Relaxed surfaces of PtGaZn2 (P4/mmm)

Miller indices refer to the conventional cell with roughly a = 3.8 Å, c = 4.0 Å. A slab's termination, or an adsorbate's site, needn't be the most stable one. Unless it was free, the lattice is the bulk crystal's, which may come from another functional.

A (111) slab (4 Ga, 4 Pt and 8 Zn atoms), relaxed in RPBE:
16
Lattice="5.5356 0 0 2.7678 4.8676 0 0 0 21.0504" pbc="T T F"
Zn 1.358 2.285 6.825
Zn 4.177 2.285 6.825
Ga 5.536 4.599 6.952
Pt 2.768 4.764 7.137
Ga 2.768 3.23 9.211
Zn 1.372 0.808 9.275
Zn 4.164 0.808 9.275
Pt 5.536 3.264 9.661
Pt 2.768 1.75 11.389
Ga 5.536 1.783 11.839
Zn 4.14 4.206 11.775
Zn 6.931 4.206 11.775
Pt 5.536 0.25 13.914
Ga 2.768 0.414 14.099
Zn 4.126 2.729 14.226
Zn 6.945 2.729 14.226

A (111) slab with O added as an adsorbate (12 Ga, 1 O, 12 Pt and 24 Zn atoms), relaxed in RPBE with the first 24 atoms held:
49
Lattice="8.3034 4.8676 0 -8.3034 4.8676 0 0 0 21.0504" pbc="T T F"
Zn -1.358 2.285 5.575
Zn 1.358 2.285 5.575
Zn -4.126 7.153 5.575
Zn -1.41 7.153 5.575
Zn 1.41 7.153 5.575
Zn 4.126 7.153 5.575
Ga -5.536 4.599 5.702
Ga 0 4.599 5.702
Ga 5.536 4.599 5.702
Pt -2.768 4.764 5.887
Pt 2.768 4.764 5.887
Pt 0 9.632 5.887
Zn -1.372 0.808 8.025
Zn 1.372 0.808 8.025
Ga -2.768 3.23 7.961
Ga 2.768 3.23 7.961
Zn -4.14 5.675 8.025
Zn -1.396 5.675 8.025
Zn 1.396 5.675 8.025
Zn 4.14 5.675 8.025
Ga 0 8.098 7.961
Pt -5.536 3.264 8.411
Pt 0 3.264 8.411
Pt 5.536 3.264 8.411
Pt -2.775 1.71 10.143
Pt 0.007 6.577 10.143
Pt 2.768 1.725 10.162
Zn -1.362 4.181 10.448
Zn 6.898 4.181 10.448
Zn -6.964 4.21 10.484
Zn -4.107 4.21 10.484
Zn 1.425 4.196 10.543
Zn 4.111 4.196 10.543
Ga 2.768 6.663 10.514
Ga 0.063 1.787 10.626
Ga -2.83 6.654 10.626
Pt -2.585 4.97 12.584
Pt 8.121 4.97 12.584
Pt 2.768 5.336 12.648
Ga -5.536 5.145 12.771
Zn -1.371 2.615 12.97
Zn -4.085 2.76 12.989
Ga 0.047 5.245 12.969
Ga 5.489 5.245 12.969
Zn -1.396 7.483 12.97
Zn 1.317 7.628 12.989
Zn 1.293 2.912 13.087
Zn 4.243 2.912 13.087
O 2.768 1.851 13.834

A (111) slab with O added as an adsorbate (12 Ga, 1 O, 12 Pt and 24 Zn atoms), relaxed in RPBE with the first 24 atoms held:
49
Lattice="8.3034 4.8676 0 -8.3034 4.8676 0 0 0 21.0504" pbc="T T F"
Zn -1.358 2.285 5.575
Zn 1.358 2.285 5.575
Zn -4.126 7.153 5.575
Zn -1.41 7.153 5.575
Zn 1.41 7.153 5.575
Zn 4.126 7.153 5.575
Ga -5.536 4.599 5.702
Ga 0 4.599 5.702
Ga 5.536 4.599 5.702
Pt -2.768 4.764 5.887
Pt 2.768 4.764 5.887
Pt 0 9.632 5.887
Zn -1.372 0.808 8.025
Zn 1.372 0.808 8.025
Ga -2.768 3.23 7.961
Ga 2.768 3.23 7.961
Zn -4.14 5.675 8.025
Zn -1.396 5.675 8.025
Zn 1.396 5.675 8.025
Zn 4.14 5.675 8.025
Ga 0 8.098 7.961
Pt -5.536 3.264 8.411
Pt 0 3.264 8.411
Pt 5.536 3.264 8.411
Pt -2.741 1.73 10.102
Pt 2.768 1.752 10.092
Pt -0.026 6.597 10.102
Ga 0.024 1.755 10.521
Zn -1.423 4.18 10.481
Zn 1.387 4.217 10.453
Zn 4.149 4.217 10.453
Zn 6.959 4.18 10.481
Ga -2.791 6.622 10.521
Zn -6.886 4.177 10.696
Zn -4.185 4.177 10.696
Ga 2.768 6.735 10.821
Pt -0.196 0.349 12.632
Pt 2.768 4.813 12.565
Pt -2.572 5.216 12.632
Ga 0.149 5.397 12.792
Ga 5.386 5.397 12.792
Zn 1.365 2.613 12.928
Zn 4.17 2.613 12.928
Zn -1.378 2.791 12.913
Zn -1.39 7.658 12.913
Ga -5.536 5.312 13.289
Zn -3.844 2.939 13.527
Zn 1.076 7.807 13.527
O -5.536 3.648 14.221

A (111) slab with CO added as an adsorbate (1 C, 12 Ga, 1 O, 12 Pt and 24 Zn atoms), relaxed in RPBE with the first 24 atoms held:
50
Lattice="8.3034 4.8676 0 -8.3034 4.8676 0 0 0 21.0504" pbc="T T F"
Zn -1.358 2.285 5.575
Zn 1.358 2.285 5.575
Zn -4.126 7.153 5.575
Zn -1.41 7.153 5.575
Zn 1.41 7.153 5.575
Zn 4.126 7.153 5.575
Ga -5.536 4.599 5.702
Ga 0 4.599 5.702
Ga 5.536 4.599 5.702
Pt -2.768 4.764 5.887
Pt 2.768 4.764 5.887
Pt 0 9.632 5.887
Zn -1.372 0.808 8.025
Zn 1.372 0.808 8.025
Ga -2.768 3.23 7.961
Ga 2.768 3.23 7.961
Zn -4.14 5.675 8.025
Zn -1.396 5.675 8.025
Zn 1.396 5.675 8.025
Zn 4.14 5.675 8.025
Ga 0 8.098 7.961
Pt -5.536 3.264 8.411
Pt 0 3.264 8.411
Pt 5.536 3.264 8.411
Pt 2.755 1.716 10.156
Pt -2.769 1.755 10.16
Pt 0.01 6.583 10.156
Ga 0.02 1.743 10.548
Zn -6.962 4.155 10.483
Zn -4.127 4.21 10.55
Zn -1.409 4.21 10.55
Zn 1.425 4.155 10.483
Zn 4.154 4.201 10.477
Zn 6.916 4.201 10.477
Ga 2.746 6.61 10.548
Ga -2.769 6.586 10.601
Pt -0.045 0.192 12.653
Pt 2.814 5.06 12.653
Ga -5.657 5.256 12.714
Ga 0.122 5.256 12.714
Zn -4.136 2.593 12.782
Zn -1.4 2.594 12.782
Zn 4.053 2.663 12.784
Zn -1.285 7.53 12.783
Ga 5.536 5.138 12.914
Zn 1.362 2.717 12.978
Pt -2.771 5.014 12.962
Zn 1.406 7.584 12.978
C -2.766 5.014 14.857
O -2.764 5.015 16.016

A (111) slab with CO added as an adsorbate (1 C, 12 Ga, 1 O, 12 Pt and 24 Zn atoms), relaxed in RPBE with the first 24 atoms held:
50
Lattice="8.3034 4.8676 0 -8.3034 4.8676 0 0 0 21.0504" pbc="T T F"
Zn -1.358 2.285 5.575
Zn 1.358 2.285 5.575
Zn -4.126 7.153 5.575
Zn -1.41 7.153 5.575
Zn 1.41 7.153 5.575
Zn 4.126 7.153 5.575
Ga -5.536 4.599 5.702
Ga 0 4.599 5.702
Ga 5.536 4.599 5.702
Pt -2.768 4.764 5.887
Pt 2.768 4.764 5.887
Pt 0 9.632 5.887
Zn -1.372 0.808 8.025
Zn 1.372 0.808 8.025
Ga -2.768 3.23 7.961
Ga 2.768 3.23 7.961
Zn -4.14 5.675 8.025
Zn -1.396 5.675 8.025
Zn 1.396 5.675 8.025
Zn 4.14 5.675 8.025
Ga 0 8.098 7.961
Pt -5.536 3.264 8.411
Pt 0 3.264 8.411
Pt 5.536 3.264 8.411
Pt -2.768 1.741 10.139
Pt 2.767 1.741 10.139
Pt 0 6.608 10.139
Zn -6.932 4.201 10.513
Zn -4.141 4.201 10.514
Zn -1.396 4.201 10.513
Zn 1.395 4.2 10.514
Zn 4.14 4.201 10.513
Zn 6.929 4.2 10.515
Ga -0.001 1.77 10.581
Ga -2.768 6.639 10.582
Ga 2.768 6.639 10.581
Pt -0.003 0.216 12.655
Pt -2.768 5.083 12.656
Pt 2.767 5.083 12.656
Zn -4.122 2.691 12.933
Zn -1.419 2.689 12.931
Zn 1.413 2.69 12.931
Zn 4.117 2.69 12.929
Ga -5.538 5.229 12.865
Ga -0.002 5.23 12.869
Ga 5.534 5.228 12.872
Zn -1.355 7.559 12.938
Zn 1.349 7.558 12.932
C 4.407 2.894 17.415
O 3.532 2.443 17.989

A (111) slab (12 Ga, 12 Pt and 24 Zn atoms), relaxed in RPBE with the first 24 atoms held:
48
Lattice="8.3034 4.8676 0 -8.3034 4.8676 0 0 0 21.0504" pbc="T T F"
Zn -1.358 2.285 5.575
Zn 1.358 2.285 5.575
Zn -4.126 7.153 5.575
Zn -1.41 7.153 5.575
Zn 1.41 7.153 5.575
Zn 4.126 7.153 5.575
Ga -5.536 4.599 5.702
Ga 0 4.599 5.702
Ga 5.536 4.599 5.702
Pt -2.768 4.764 5.887
Pt 2.768 4.764 5.887
Pt 0 9.632 5.887
Zn -1.372 0.808 8.025
Zn 1.372 0.808 8.025
Ga -2.768 3.23 7.961
Ga 2.768 3.23 7.961
Zn -4.14 5.675 8.025
Zn -1.396 5.675 8.025
Zn 1.396 5.675 8.025
Zn 4.14 5.675 8.025
Ga 0 8.098 7.961
Pt -5.536 3.264 8.411
Pt 0 3.264 8.411
Pt 5.536 3.264 8.411
Pt -2.769 1.745 10.139
Pt 2.767 1.74 10.139
Pt -0.002 6.607 10.139
Zn -6.932 4.204 10.513
Zn -4.139 4.204 10.514
Zn -1.397 4.204 10.514
Zn 1.396 4.204 10.513
Zn 4.139 4.2 10.513
Zn 6.931 4.2 10.513
Ga -0.002 1.776 10.584
Ga -2.769 6.64 10.584
Ga 2.768 6.643 10.584
Pt -0.007 0.22 12.657
Pt -2.771 5.085 12.662
Pt 2.776 5.087 12.657
Zn -4.12 2.699 12.94
Zn -1.416 2.7 12.94
Zn 1.418 2.697 12.933
Zn 4.121 2.695 12.94
Ga -5.538 5.235 12.868
Ga 0.002 5.234 12.868
Ga 5.536 5.237 12.864
Zn -1.354 7.562 12.939
Zn 1.35 7.565 12.933
